Relaxed structures: Fm-3m Pt(111) on R-3m HgIn(01-12)

8 cells of Pt(111) on 3 of HgIn(01-12), with [1-21] along [01-1-1]; the film is strained by −0.1% and −1.1% in the plane and +1.0% along its normal. The learned potential PET-MAD placed the film on the substrate, for up to three pairs of terminations. DFT then relaxed up to 6 Å on each side of the interface, with the rest of the substrate held and the rest of the film rigid, and the same atoms of each slab alone.

The interface (Hg15In15Pt48), relaxed in r2SCAN+rVV10:
78
Lattice="0 4.8161 0 -11.0099 0 0 0 0 38.4" pbc="T T F"
Hg -10.996 4.582 6.58
Hg -7.326 4.582 6.58
Hg -3.656 4.582 6.58
In -9.161 2.176 6.901
In -5.491 2.176 6.901
In -1.821 2.176 6.901
Hg -9.186 0.672 9.543
Hg -5.516 0.672 9.543
Hg -1.846 0.672 9.543
In -7.346 3.109 9.629
In -3.676 3.109 9.629
In -0.006 3.109 9.629
Hg -7.34 2.019 12.388
Hg -3.67 2.019 12.388
Hg 0 2.019 12.388
In -9.175 4.428 12.388
In -5.505 4.428 12.388
In -1.835 4.428 12.388
In -7.349 1.046 15.142
In -0.018 1.008 15.15
In -3.669 1.009 15.15
Hg -9.189 3.449 15.228
Hg -5.508 3.45 15.228
Hg -1.844 3.417 15.216
Hg -7.34 0.46 17.933
Hg -3.664 0.682 17.968
Hg -0.008 0.685 17.969
In -9.118 2.91 18.113
In -5.562 2.907 18.113
In -1.834 3.192 18.138
Pt -7.335 1.892 20.323
Pt -10.09 1.829 20.41
Pt -4.581 1.83 20.41
Pt -1.831 1.783 20.398
Pt -3.21 4.209 20.39
Pt -0.451 4.208 20.39
Pt -8.707 4.289 20.388
Pt -5.964 4.29 20.387
Pt -10.086 0.234 22.724
Pt -4.584 0.234 22.724
Pt -1.83 0.23 22.727
Pt -7.335 0.257 22.709
Pt -3.206 2.642 22.728
Pt -0.455 2.642 22.728
Pt -8.706 2.653 22.709
Pt -5.964 2.654 22.709
Pt -8.71 1.075 24.994
Pt -5.96 1.075 24.994
Pt -3.207 1.068 24.999
Pt -0.453 1.067 24.999
Pt -10.086 3.478 24.999
Pt -7.335 3.483 24.99
Pt -4.584 3.478 24.999
Pt -1.83 3.475 25.004
Pt -10.087 1.879 27.259
Pt -7.335 1.879 27.259
Pt -4.582 1.879 27.259
Pt -1.83 1.879 27.259
Pt -8.711 4.287 27.259
Pt -5.959 4.287 27.259
Pt -3.206 4.287 27.259
Pt -0.454 4.287 27.259
Pt -10.087 0.275 29.53
Pt -7.334 0.275 29.53
Pt -4.582 0.275 29.53
Pt -1.829 0.275 29.53
Pt -8.71 2.683 29.53
Pt -5.958 2.683 29.53
Pt -3.205 2.683 29.53
Pt -0.453 2.683 29.53
Pt -8.71 1.074 31.839
Pt -5.957 1.074 31.839
Pt -3.205 1.074 31.839
Pt -0.453 1.074 31.839
Pt -10.086 3.482 31.839
Pt -7.334 3.482 31.839
Pt -4.581 3.482 31.839
Pt -1.829 3.482 31.839

The strained slab of Fm-3m Pt(111) alone (Pt48), relaxed in r2SCAN+rVV10:
48
Lattice="0 4.8161 0 -11.0099 0 0 0 0 25.6" pbc="T T F"
Pt -10.079 1.815 7.123
Pt -7.327 1.815 7.123
Pt -4.574 1.815 7.123
Pt -1.822 1.815 7.123
Pt -8.703 4.223 7.123
Pt -5.95 4.223 7.123
Pt -3.198 4.223 7.123
Pt -0.446 4.223 7.123
Pt -10.079 0.223 9.414
Pt -7.327 0.223 9.414
Pt -4.574 0.223 9.414
Pt -1.822 0.223 9.414
Pt -8.703 2.631 9.414
Pt -5.95 2.631 9.414
Pt -3.198 2.631 9.414
Pt -0.445 2.631 9.414
Pt -8.702 1.036 11.674
Pt -5.95 1.036 11.674
Pt -3.197 1.036 11.674
Pt -0.445 1.036 11.674
Pt -10.078 3.444 11.674
Pt -7.326 3.444 11.674
Pt -4.573 3.444 11.674
Pt -1.821 3.444 11.674
Pt -10.077 1.843 13.934
Pt -7.325 1.843 13.934
Pt -4.572 1.843 13.934
Pt -1.82 1.843 13.934
Pt -8.701 4.251 13.934
Pt -5.948 4.251 13.934
Pt -3.196 4.251 13.934
Pt -0.443 4.251 13.934
Pt -10.076 0.239 16.205
Pt -7.324 0.239 16.205
Pt -4.571 0.239 16.205
Pt -1.819 0.239 16.205
Pt -8.7 2.647 16.205
Pt -5.948 2.647 16.205
Pt -3.195 2.647 16.205
Pt -0.443 2.647 16.205
Pt -8.7 1.039 18.514
Pt -5.947 1.039 18.514
Pt -3.195 1.039 18.514
Pt -0.442 1.039 18.514
Pt -10.076 3.447 18.514
Pt -7.323 3.447 18.514
Pt -4.571 3.447 18.514
Pt -1.818 3.447 18.514
